Relaxed crystal structures

ErCu3S3 (R-3), relaxed in HSE06:
{"group": "R-3", "cell": {"a": 6.707, "c": 18.956}, "sites": [["Er", "6c", 0, 0, 0.1663], ["Cu", "18f", 0.0008, 0.3346, 0.6231], ["S", "18f", -0.0058, 0.329, 0.0844]]}

K3GaS3 (P21/c), relaxed in HSE06:
{"group": "P2_1/c", "cell": {"a": 7.823, "b": 12.817, "c": 10.096, "beta": 127.88}, "sites": [["K", "4e", 0.1246, 0.1188, 0.4697], ["K", "4e", 0.1809, 0.104, 0.8975], ["K", "4e", 0.3415, 0.688, 0.571], ["Ga", "4e", 0.4438, 0.0637, 0.3399], ["S", "4e", 0.1826, 0.1873, 0.2011], ["S", "4e", 0.3278, 0.5967, 0.8689], ["S", "4e", 0.37, 0.5458, 0.2615]]}

Tb3NS3 (Pnma), relaxed in HSE06:
{"group": "Pnma", "cell": {"a": 11.966, "b": 3.838, "c": 12.921}, "sites": [["Tb", "4c", 0.0477, 0.25, 0.143], ["Tb", "4c", 0.0661, 0.25, 0.6325], ["Tb", "4c", 0.2109, 0.25, 0.8599], ["N", "4c", 0.0345, 0.25, 0.7984], ["S", "4c", 0.0935, 0.25, 0.4007], ["S", "4c", 0.276, 0.25, 0.1924], ["S", "4c", 0.3671, 0.25, 0.4906]]}

Nd3NS3 (Pnma), relaxed in HSE06:
{"group": "Pnma", "cell": {"a": 12.278, "b": 4.009, "c": 13.184}, "sites": [["Nd", "4c", 0.0439, 0.25, 0.1473], ["Nd", "4c", 0.0765, 0.25, 0.6295], ["Nd", "4c", 0.2177, 0.25, 0.8644], ["N", "4c", 0.0423, 0.25, 0.7981], ["S", "4c", 0.0865, 0.25, 0.3943], ["S", "4c", 0.2728, 0.25, 0.1955], ["S", "4c", 0.3641, 0.25, 0.4938]]}

Rb3InS3 (C2/m), relaxed in HSE06:
{"group": "C2/m", "cell": {"a": 8.987, "b": 13.809, "c": 7.959, "beta": 101.43}, "sites": [["Rb", "4g", 0, 0.1809, 0], ["Rb", "4h", 0, 0.2453, 0.5], ["Rb", "4i", 0.3873, 0, 0.1452], ["In", "4i", 0.1754, 0, 0.6471], ["S", "4i", 0.1006, 0, 0.3236], ["S", "8j", 0.1991, 0.3544, 0.2264]]}

Tl3SbS3 (R3m), relaxed in HSE06:
{"group": "R3m", "cell": {"a": 9.783, "c": 7.63}, "sites": [["Tl", "9b", 0.1316, 0.8684, 0], ["Sb", "3a", 0, 0, 0.5486], ["S", "9b", 0.1268, 0.8732, 0.3989]]}

Na3GaS3 (P21/c), relaxed in HSE06:
{"group": "P2_1/c", "cell": {"a": 7.206, "b": 6.963, "c": 14.574, "beta": 119.3}, "sites": [["Na", "4e", 0.0671, 0.0372, 0.2927], ["Na", "4e", 0.2682, 0.5014, 0.6107], ["Na", "4e", 0.3062, 0.0005, 0.6052], ["Ga", "4e", 0.3342, 0.6437, 0.4184], ["S", "4e", 0.054, 0.7422, 0.9286], ["S", "4e", 0.3444, 0.7465, 0.2749], ["S", "4e", 0.3508, 0.1912, 0.9284]]}

Cu3SbS3 (P212121), relaxed in HSE06:
{"group": "P2_12_12_1", "cell": {"a": 6.66, "b": 8.266, "c": 10.152}, "sites": [["Cu", "4a", 0.0145, 0.0751, 0.0359], ["Cu", "4a", 0.0802, 0.6832, 0.0969], ["Cu", "4a", 0.151, 0.8524, 0.4005], ["Sb", "4a", 0.1265, 0.7334, 0.7625], ["S", "4a", 0.0792, 0.3173, 0.9278], ["S", "4a", 0.0841, 0.339, 0.5584], ["S", "4a", 0.1124, 0.055, 0.2525]]}

Li3BS3 (Pnma), relaxed in HSE06:
{"group": "Pnma", "cell": {"a": 8.123, "b": 10.091, "c": 6.169}, "sites": [["Li", "4c", 0.0037, 0.25, 0.0471], ["Li", "8d", 0.1696, 0.5095, 0.6051], ["B", "4c", 0.3803, 0.25, 0.8831], ["S", "4c", 0.2969, 0.25, 0.158], ["S", "8d", 0.0788, 0.5941, 0.243]]}

CuSbS2 (Pnma), relaxed in HSE06:
{"group": "Pnma", "cell": {"a": 8.365, "b": 3.819, "c": 11.723}, "sites": [["Sb", "4c", 0.0763, 0.25, 0.1552], ["Cu", "4c", 0.7054, 0.75, 0.1088], ["S", "4c", 0.8272, 0.25, 0.0458], ["S", "4c", 0.4827, 0.75, 0.2148]]}
